Relaxed structures: Cmcm TaB(010) on F-43m BeTe(110)

9 cells of TaB(010) on 4 of BeTe(110), with [10-3] along [1-1-1]; the film is strained by −0.4% and −2.5% in the plane and +0.9% along its normal. The learned potential PET-MAD placed the film on the substrate, for up to three pairs of terminations. DFT then relaxed up to 6 Å on each side of the interface, with the rest of the substrate held and the rest of the film rigid, and the same atoms of each slab alone.

The interface (54 B, 40 Be, 54 Ta and 40 Te atoms), relaxed in r2SCAN+rVV10:
188
Lattice="7.983 5.6448 0 -7.983 5.6448 0 0 0 44.8" pbc="T T F"
Te 0.005 1.301 6.745
Te -3.986 6.946 6.745
Te 0.005 6.946 6.745
Te 3.997 6.946 6.745
Be -1.99 2.413 7.386
Be 2.001 2.413 7.386
Be -1.991 8.058 7.386
Be 2.001 8.058 7.386
Be 0.002 0.013 8.827
Be -3.989 5.658 8.827
Be 0.002 5.658 8.827
Be 3.994 5.658 8.827
Te -5.985 4.237 8.909
Te -1.993 4.237 8.909
Te 1.998 4.237 8.909
Te 5.99 4.237 8.909
Te 0.002 1.399 10.874
Be -1.994 2.812 10.9
Be 1.998 2.812 10.9
Te -3.99 7.044 10.874
Te 0.002 7.044 10.874
Te 3.993 7.044 10.874
Be -1.994 8.457 10.9
Be 1.998 8.457 10.9
Be 0 0 12.87
Te -5.987 4.234 12.87
Te -1.996 4.234 12.87
Te 1.996 4.234 12.87
Te 5.987 4.234 12.87
Be -3.992 5.645 12.87
Be 0 5.645 12.87
Be 3.991 5.645 12.87
Te 0 1.411 14.866
Be -1.996 2.822 14.866
Be 1.996 2.822 14.866
Te -3.992 7.056 14.866
Te 0 7.056 14.866
Te 3.991 7.056 14.866
Be -1.996 8.467 14.866
Be 1.996 8.467 14.866
Be 0 0 16.862
Te -5.987 4.234 16.862
Te -1.996 4.234 16.862
Te 1.996 4.234 16.862
Te 5.987 4.234 16.862
Be -3.992 5.645 16.862
Be 0 5.645 16.862
Be 3.991 5.645 16.862
Te 0 1.411 18.858
Be -1.996 2.822 18.858
Be 1.996 2.822 18.858
Te -3.992 7.056 18.858
Te 0 7.056 18.858
Te 3.991 7.056 18.858
Be -1.996 8.467 18.858
Be 1.996 8.467 18.858
Te -2.021 4.258 20.82
Te 2 4.311 20.761
Be 4.03 5.62 20.829
Te -1.948 9.889 20.844
Te 1.992 9.867 20.826
Be -7.946 5.665 20.882
Be -4.005 5.666 20.861
Be -0.031 5.658 20.86
Be -2.032 2.725 22.649
Be 2.051 2.881 22.625
Be 1.956 8.254 22.653
Te -3.964 7.138 22.833
Be -1.898 8.456 22.788
Te 0.073 1.537 22.887
Te 3.992 6.94 22.864
Te -0.042 6.903 22.968
Te 2.153 9.724 24.518
Te -2.173 3.693 24.947
Te 2.199 4.023 24.929
Te -1.552 10.047 24.855
Be -4.855 6.145 24.957
Be 0.564 1.566 25.482
Be 3.853 6.666 25.495
Be -0.523 6.169 25.555
Ta -1.822 1.293 26.774
Ta -0.03 3.809 26.84
Ta 4.382 4.433 26.846
Ta 1.714 6.31 26.837
Ta 3.499 8.808 26.794
Ta 0.792 10.684 26.78
Ta 2.631 1.963 26.89
Ta -2.721 5.729 26.853
Ta -0.983 8.187 26.869
B 0.406 1.605 27.615
B -4.955 5.38 27.648
B -0.505 5.993 27.641
B 3.947 6.631 27.618
B 1.258 8.494 27.641
B -2.268 3.493 27.729
B 6.588 4.772 27.737
B -3.16 7.896 27.681
B 2.159 4.146 27.758
B -0.502 0.374 28.628
B -3.151 2.235 28.615
B 1.277 2.868 28.643
B -1.395 4.755 28.625
B 3.047 5.396 28.631
B -4.051 6.632 28.644
B 0.381 7.255 28.622
B 2.146 9.767 28.587
B -2.274 9.147 28.651
Ta -0.935 2.549 29.408
Ta 3.498 3.188 29.442
Ta -3.62 4.437 29.405
Ta 0.815 5.079 29.426
Ta 5.257 5.709 29.413
Ta -6.273 6.312 29.4
Ta -1.829 6.941 29.421
Ta 2.61 7.579 29.393
Ta -0.052 9.457 29.421
Ta -0.501 0.364 31.25
Ta -3.163 2.246 31.25
Ta 1.273 2.87 31.25
Ta -5.826 4.124 31.25
Ta -4.051 6.634 31.249
Ta 0.384 7.264 31.25
Ta -1.393 4.75 31.251
Ta 3.044 5.385 31.253
Ta -2.273 9.146 31.254
B -0.946 2.558 32.004
B 3.489 3.185 32.004
B -3.607 4.44 32.004
B 0.828 5.067 32.004
B 5.263 5.694 32.004
B -6.268 6.322 32.004
B -1.833 6.949 32.004
B 2.602 7.576 32.004
B -0.059 9.458 32.004
B -1.832 1.305 33.031
B 2.603 1.932 33.031
B -4.493 3.186 33.031
B -0.058 3.814 33.031
B 4.377 4.441 33.031
B -7.154 5.068 33.031
B -2.719 5.695 33.031
B 1.716 6.322 33.031
B -0.945 8.204 33.031
Ta 0.385 1.619 33.777
Ta -2.276 3.5 33.777
Ta 2.159 4.128 33.777
Ta 6.594 4.755 33.777
Ta -4.937 5.382 33.777
Ta -0.502 6.009 33.777
Ta 3.933 6.636 33.777
Ta -3.163 7.891 33.777
Ta 1.272 8.518 33.777
Ta -1.831 1.302 35.596
Ta 2.604 1.929 35.596
Ta -4.492 3.184 35.596
Ta -0.058 3.811 35.596
Ta 4.377 4.438 35.596
Ta -7.154 5.065 35.596
Ta -2.719 5.693 35.596
Ta 1.716 6.32 35.596
Ta -0.945 8.201 35.596
B 0.386 1.616 36.374
B -2.275 3.498 36.374
B 2.16 4.125 36.374
B 6.595 4.753 36.374
B -4.936 5.38 36.374
B -0.501 6.007 36.374
B 3.934 6.634 36.374
B -3.162 7.889 36.374
B 1.273 8.516 36.374
B -0.501 0.362 37.328
B -3.162 2.243 37.328
B 1.273 2.871 37.328
B -5.823 4.125 37.328
B -1.388 4.752 37.328
B 3.047 5.38 37.328
B -4.049 6.634 37.328
B 0.386 7.261 37.328
B -2.275 9.143 37.328
Ta -0.947 2.558 38.124
Ta 3.488 3.185 38.124
Ta -3.608 4.439 38.124
Ta 0.827 5.066 38.124
Ta 5.262 5.694 38.124
Ta -6.269 6.321 38.124
Ta -1.834 6.948 38.124
Ta 2.601 7.575 38.124
Ta -0.06 9.457 38.124

The strained slab of Cmcm TaB(010) alone (54 B and 54 Ta atoms), relaxed in r2SCAN+rVV10:
108
Lattice="7.983 5.6448 0 -7.983 5.6448 0 0 0 25.6" pbc="T T F"
Ta -1.822 1.325 7.144
Ta 2.614 1.952 7.144
Ta -4.483 3.205 7.144
Ta -0.049 3.833 7.144
Ta 4.387 4.46 7.144
Ta -7.144 5.086 7.144
Ta -2.709 5.714 7.144
Ta 1.727 6.342 7.144
Ta -0.934 8.224 7.144
B 0.396 1.638 7.934
B -2.265 3.519 7.936
B 2.17 4.146 7.934
B 6.605 4.774 7.934
B -4.926 5.401 7.935
B -0.491 6.028 7.935
B 3.944 6.655 7.935
B -3.152 7.91 7.935
B 1.283 8.537 7.935
B -0.491 0.383 8.878
B -3.152 2.265 8.879
B 1.283 2.892 8.878
B -5.813 4.146 8.879
B -1.378 4.774 8.879
B 3.057 5.401 8.879
B -4.039 6.655 8.879
B 0.396 7.283 8.879
B -2.265 9.164 8.879
Ta -0.935 2.578 9.684
Ta 3.5 3.206 9.684
Ta -3.596 4.46 9.684
Ta 0.839 5.087 9.683
Ta 5.274 5.714 9.683
Ta -6.257 6.342 9.683
Ta -1.822 6.969 9.683
Ta 2.613 7.596 9.684
Ta -0.048 9.478 9.684
Ta -0.491 0.383 11.546
Ta -3.152 2.265 11.546
Ta 1.283 2.892 11.546
Ta -5.813 4.147 11.546
Ta -1.378 4.774 11.546
Ta 3.057 5.401 11.546
Ta -4.039 6.655 11.546
Ta 0.396 7.283 11.546
Ta -2.265 9.164 11.546
B -0.935 2.578 12.289
B 3.5 3.205 12.289
B -3.596 4.46 12.289
B 0.839 5.087 12.289
B 5.274 5.714 12.289
B -6.257 6.341 12.289
B -1.822 6.969 12.289
B 2.613 7.596 12.289
B -0.048 9.477 12.289
B -1.821 1.325 13.317
B 2.614 1.952 13.317
B -4.482 3.206 13.317
B -0.047 3.833 13.317
B 4.388 4.461 13.317
B -7.143 5.088 13.317
B -2.708 5.715 13.317
B 1.727 6.342 13.317
B -0.934 8.224 13.317
Ta 0.396 1.639 14.063
Ta -2.265 3.52 14.063
Ta 2.17 4.147 14.063
Ta 6.605 4.775 14.063
Ta -4.926 5.402 14.063
Ta -0.491 6.029 14.063
Ta 3.944 6.656 14.063
Ta -3.152 7.911 14.063
Ta 1.283 8.538 14.063
Ta -1.821 1.322 15.881
Ta 2.615 1.949 15.881
Ta -4.482 3.204 15.881
Ta -0.047 3.831 15.881
Ta 4.388 4.458 15.881
Ta -7.143 5.085 15.881
Ta -2.708 5.712 15.881
Ta 1.727 6.34 15.881
Ta -0.934 8.221 15.881
B 0.397 1.636 16.66
B -2.264 3.518 16.66
B 2.171 4.145 16.66
B 6.606 4.772 16.66
B -4.925 5.399 16.66
B -0.49 6.027 16.66
B 3.945 6.654 16.66
B -3.151 7.908 16.66
B 1.284 8.536 16.66
B -0.49 0.382 17.614
B -3.151 2.263 17.614
B 1.284 2.89 17.614
B -5.812 4.145 17.614
B -1.377 4.772 17.614
B 3.058 5.399 17.614
B -4.038 6.654 17.614
B 0.397 7.281 17.614
B -2.264 9.163 17.614
Ta -0.936 2.577 18.41
Ta 3.499 3.205 18.41
Ta -3.597 4.459 18.41
Ta 0.838 5.086 18.41
Ta 5.273 5.713 18.41
Ta -6.258 6.341 18.41
Ta -1.823 6.968 18.41
Ta 2.612 7.595 18.41
Ta -0.049 9.477 18.41

The interface (54 B, 40 Be, 54 Ta and 40 Te atoms), relaxed in r2SCAN+rVV10:
188
Lattice="7.983 5.6448 0 -7.983 5.6448 0 0 0 44.8" pbc="T T F"
Te 0.005 1.301 6.686
Te -3.986 6.946 6.686
Te 0.005 6.946 6.686
Te 3.997 6.946 6.686
Be -1.99 2.413 7.327
Be 2.001 2.413 7.327
Be -1.991 8.058 7.327
Be 2.001 8.058 7.327
Be 0.002 0.013 8.767
Te -5.985 4.237 8.85
Te -1.993 4.237 8.85
Te 1.998 4.237 8.85
Te 5.99 4.237 8.85
Be -3.989 5.658 8.767
Be 0.002 5.658 8.767
Be 3.994 5.658 8.767
Te 0.002 1.399 10.814
Be -1.994 2.812 10.84
Be 1.998 2.812 10.84
Te -3.99 7.044 10.814
Te 0.002 7.044 10.814
Te 3.993 7.044 10.814
Be -1.994 8.457 10.84
Be 1.998 8.457 10.84
Be 0 0 12.81
Te -5.987 4.234 12.81
Te -1.996 4.234 12.81
Te 1.996 4.234 12.81
Te 5.987 4.234 12.81
Be -3.992 5.645 12.81
Be 0 5.645 12.81
Be 3.991 5.645 12.81
Te 0 1.411 14.806
Be -1.996 2.822 14.806
Be 1.996 2.822 14.806
Te -3.992 7.056 14.806
Te 0 7.056 14.806
Te 3.991 7.056 14.806
Be -1.996 8.467 14.806
Be 1.996 8.467 14.806
Be 0 0 16.802
Te -5.987 4.234 16.802
Te -1.996 4.234 16.802
Te 1.996 4.234 16.802
Te 5.987 4.234 16.802
Be -3.992 5.645 16.802
Be 0 5.645 16.802
Be 3.991 5.645 16.802
Te 0 1.411 18.798
Be -1.996 2.822 18.798
Be 1.996 2.822 18.798
Te -3.992 7.056 18.798
Te 0 7.056 18.798
Te 3.991 7.056 18.798
Be -1.996 8.467 18.798
Be 1.996 8.467 18.798
Te 5.975 4.247 20.747
Te -5.983 4.25 20.756
Te -2.006 4.229 20.785
Te 1.982 4.258 20.759
Be -3.988 5.65 20.799
Be 7.97 5.636 20.788
Be -0.01 5.656 20.827
Be 3.977 5.672 20.837
Be 1.924 2.725 22.61
Be -1.986 8.383 22.623
Be -2.019 2.763 22.744
Be 2.026 8.452 22.689
Te -0.057 1.396 22.781
Te -4.007 7.081 22.779
Te 3.961 7.038 22.906
Te 0.057 7.074 22.85
Te 5.994 4.285 24.496
Te -6.047 4.426 24.534
Te -1.96 4.452 24.515
Te 1.994 4.08 24.606
Be -0.08 0.112 24.939
Be 3.949 5.523 24.967
Be -3.912 5.882 25.012
Be 0.19 6.018 25.159
B 1.734 2.839 26.581
B -5.316 4.054 26.63
B -0.899 4.737 26.562
B 0.857 7.22 26.638
B -1.823 9.077 26.596
B -2.686 2.211 26.736
B -3.57 6.617 26.712
B -0.025 0.347 26.786
B 3.529 5.368 26.816
Ta 5.729 5.69 27.093
Ta -0.495 2.519 27.208
Ta 3.951 3.166 27.228
Ta -3.107 4.389 27.162
Ta 1.296 5.041 27.194
Ta -5.789 6.304 27.16
Ta -1.375 6.935 27.187
Ta 3.094 7.532 27.21
Ta 0.438 9.415 27.164
Ta 1.748 2.849 29.021
Ta -5.362 4.105 29.015
Ta -0.933 4.728 29.023
Ta -3.588 6.612 29.047
Ta 0.848 7.233 29.044
Ta -1.809 9.126 29.01
Ta -0.03 0.351 29.059
Ta -2.695 2.214 29.089
Ta 3.51 5.36 29.082
B 0.406 9.434 29.746
B -0.478 2.537 29.765
B 3.961 3.162 29.762
B -3.15 4.418 29.766
B 1.29 5.048 29.769
B 5.734 5.672 29.768
B -5.798 6.299 29.753
B -1.368 6.925 29.756
B 3.062 7.554 29.763
B -1.365 1.276 30.849
B -4.04 3.173 30.831
B 0.405 3.793 30.823
B 4.851 4.413 30.832
B -6.684 5.043 30.825
B -2.253 5.668 30.831
B 2.173 6.303 30.848
B -4.918 7.555 30.827
B -0.488 8.183 30.814
Ta 0.85 1.595 31.581
Ta -1.814 3.479 31.583
Ta 2.621 4.102 31.585
Ta -4.474 5.36 31.588
Ta -0.04 5.986 31.586
Ta 4.394 6.614 31.593
Ta -2.698 7.868 31.579
Ta 1.731 8.5 31.579
Ta -0.922 10.371 31.588
Ta -1.368 1.281 33.396
Ta -4.029 3.163 33.396
Ta 0.406 3.79 33.396
Ta 4.841 4.417 33.396
Ta -6.69 5.044 33.396
Ta -2.255 5.671 33.396
Ta 2.18 6.299 33.396
Ta -4.916 7.553 33.396
Ta -0.481 8.18 33.396
B 0.85 1.594 34.136
B -1.811 3.476 34.136
B 2.624 4.103 34.136
B -4.472 5.357 34.136
B -0.036 5.985 34.136
B 4.398 6.612 34.136
B -2.698 7.866 34.136
B 1.737 8.493 34.136
B -0.924 10.375 34.136
B -0.036 0.34 35.196
B -2.697 2.222 35.196
B 1.738 2.849 35.196
B -5.358 4.103 35.196
B -0.923 4.731 35.196
B 3.512 5.358 35.196
B -3.584 6.612 35.196
B 0.851 7.239 35.196
B -1.81 9.121 35.196
Ta -0.479 2.535 35.898
Ta 3.956 3.162 35.898
Ta -3.14 4.416 35.898
Ta 1.295 5.043 35.898
Ta 5.73 5.671 35.898
Ta -5.801 6.298 35.898
Ta -1.366 6.925 35.898
Ta 3.069 7.552 35.898
Ta 0.408 9.434 35.898
Ta -0.035 0.339 37.803
Ta -2.696 2.221 37.803
Ta 1.739 2.848 37.803
Ta -5.357 4.103 37.803
Ta -0.922 4.73 37.803
Ta 3.513 5.357 37.803
Ta -3.583 6.611 37.803
Ta 0.852 7.239 37.803
Ta -1.809 9.12 37.803
B -0.479 2.534 38.198
B 3.956 3.161 38.198
B -3.14 4.415 38.198
B 1.295 5.043 38.198
B 5.73 5.67 38.198
B -5.801 6.297 38.198
B -1.366 6.924 38.198
B 3.069 7.551 38.198
B 0.408 9.433 38.198

The strained slab of Cmcm TaB(010) alone (54 B and 54 Ta atoms), relaxed in r2SCAN+rVV10:
108
Lattice="7.983 5.6448 0 -7.983 5.6448 0 0 0 25.6" pbc="T T F"
B -0.071 0.337 7.006
B -2.732 2.218 7.006
B 1.703 2.845 7.006
B -5.393 4.1 7.006
B -0.958 4.727 7.006
B 3.477 5.354 7.006
B -3.619 6.609 7.006
B 0.816 7.236 7.006
B -1.845 9.117 7.006
Ta -0.515 2.532 7.451
Ta 3.92 3.159 7.451
Ta -3.176 4.414 7.451
Ta 1.259 5.041 7.451
Ta 5.694 5.668 7.451
Ta -5.837 6.295 7.451
Ta -1.402 6.922 7.452
Ta 3.033 7.55 7.451
Ta 0.372 9.431 7.451
Ta -0.071 0.337 9.368
Ta -2.732 2.218 9.368
Ta 1.703 2.846 9.368
Ta -5.393 4.1 9.368
Ta -0.958 4.727 9.368
Ta 3.477 5.354 9.368
Ta -3.619 6.609 9.368
Ta 0.816 7.236 9.368
Ta -1.845 9.118 9.368
B -0.515 2.532 10.065
B 3.92 3.159 10.065
B -3.176 4.414 10.065
B 1.259 5.041 10.065
B 5.694 5.668 10.065
B -5.837 6.295 10.065
B -1.402 6.923 10.065
B 3.033 7.55 10.066
B 0.372 9.431 10.066
B -1.402 1.278 11.145
B -4.063 3.159 11.145
B 0.372 3.786 11.145
B 4.807 4.414 11.145
B -6.724 5.041 11.145
B -2.289 5.668 11.145
B 2.146 6.295 11.145
B -4.95 7.55 11.145
B -0.515 8.177 11.145
Ta 0.816 1.591 11.896
Ta -1.845 3.473 11.896
Ta 2.59 4.1 11.896
Ta -4.506 5.355 11.896
Ta -0.071 5.982 11.896
Ta 4.364 6.609 11.896
Ta -2.732 7.863 11.896
Ta 1.703 8.491 11.896
Ta -0.958 10.372 11.896
Ta -1.402 1.278 13.712
Ta -4.063 3.16 13.712
Ta 0.372 3.787 13.712
Ta 4.807 4.414 13.712
Ta -6.724 5.041 13.712
Ta -2.289 5.668 13.712
Ta 2.146 6.296 13.712
Ta -4.95 7.55 13.712
Ta -0.515 8.177 13.712
B 0.817 1.591 14.453
B -1.844 3.473 14.453
B 2.591 4.1 14.453
B -4.505 5.354 14.453
B -0.07 5.982 14.453
B 4.365 6.609 14.453
B -2.731 7.863 14.453
B 1.704 8.491 14.453
B -0.957 10.372 14.453
B -0.07 0.337 15.512
B -2.731 2.219 15.512
B 1.704 2.846 15.512
B -5.392 4.101 15.512
B -0.957 4.728 15.512
B 3.478 5.355 15.512
B -3.618 6.609 15.512
B 0.817 7.237 15.512
B -1.844 9.118 15.512
Ta -0.513 2.532 16.214
Ta 3.922 3.159 16.214
Ta -3.174 4.413 16.214
Ta 1.261 5.041 16.214
Ta 5.696 5.668 16.214
Ta -5.835 6.295 16.214
Ta -1.4 6.922 16.214
Ta 3.035 7.549 16.214
Ta 0.374 9.431 16.214
Ta -0.069 0.337 18.119
Ta -2.73 2.218 18.119
Ta 1.705 2.845 18.119
Ta -5.391 4.1 18.119
Ta -0.956 4.727 18.119
Ta 3.479 5.354 18.119
Ta -3.617 6.609 18.119
Ta 0.818 7.236 18.119
Ta -1.843 9.117 18.119
B -0.513 2.531 18.514
B 3.922 3.158 18.514
B -3.174 4.413 18.514
B 1.261 5.04 18.514
B 5.696 5.667 18.514
B -5.835 6.294 18.514
B -1.4 6.921 18.514
B 3.035 7.549 18.514
B 0.374 9.43 18.514
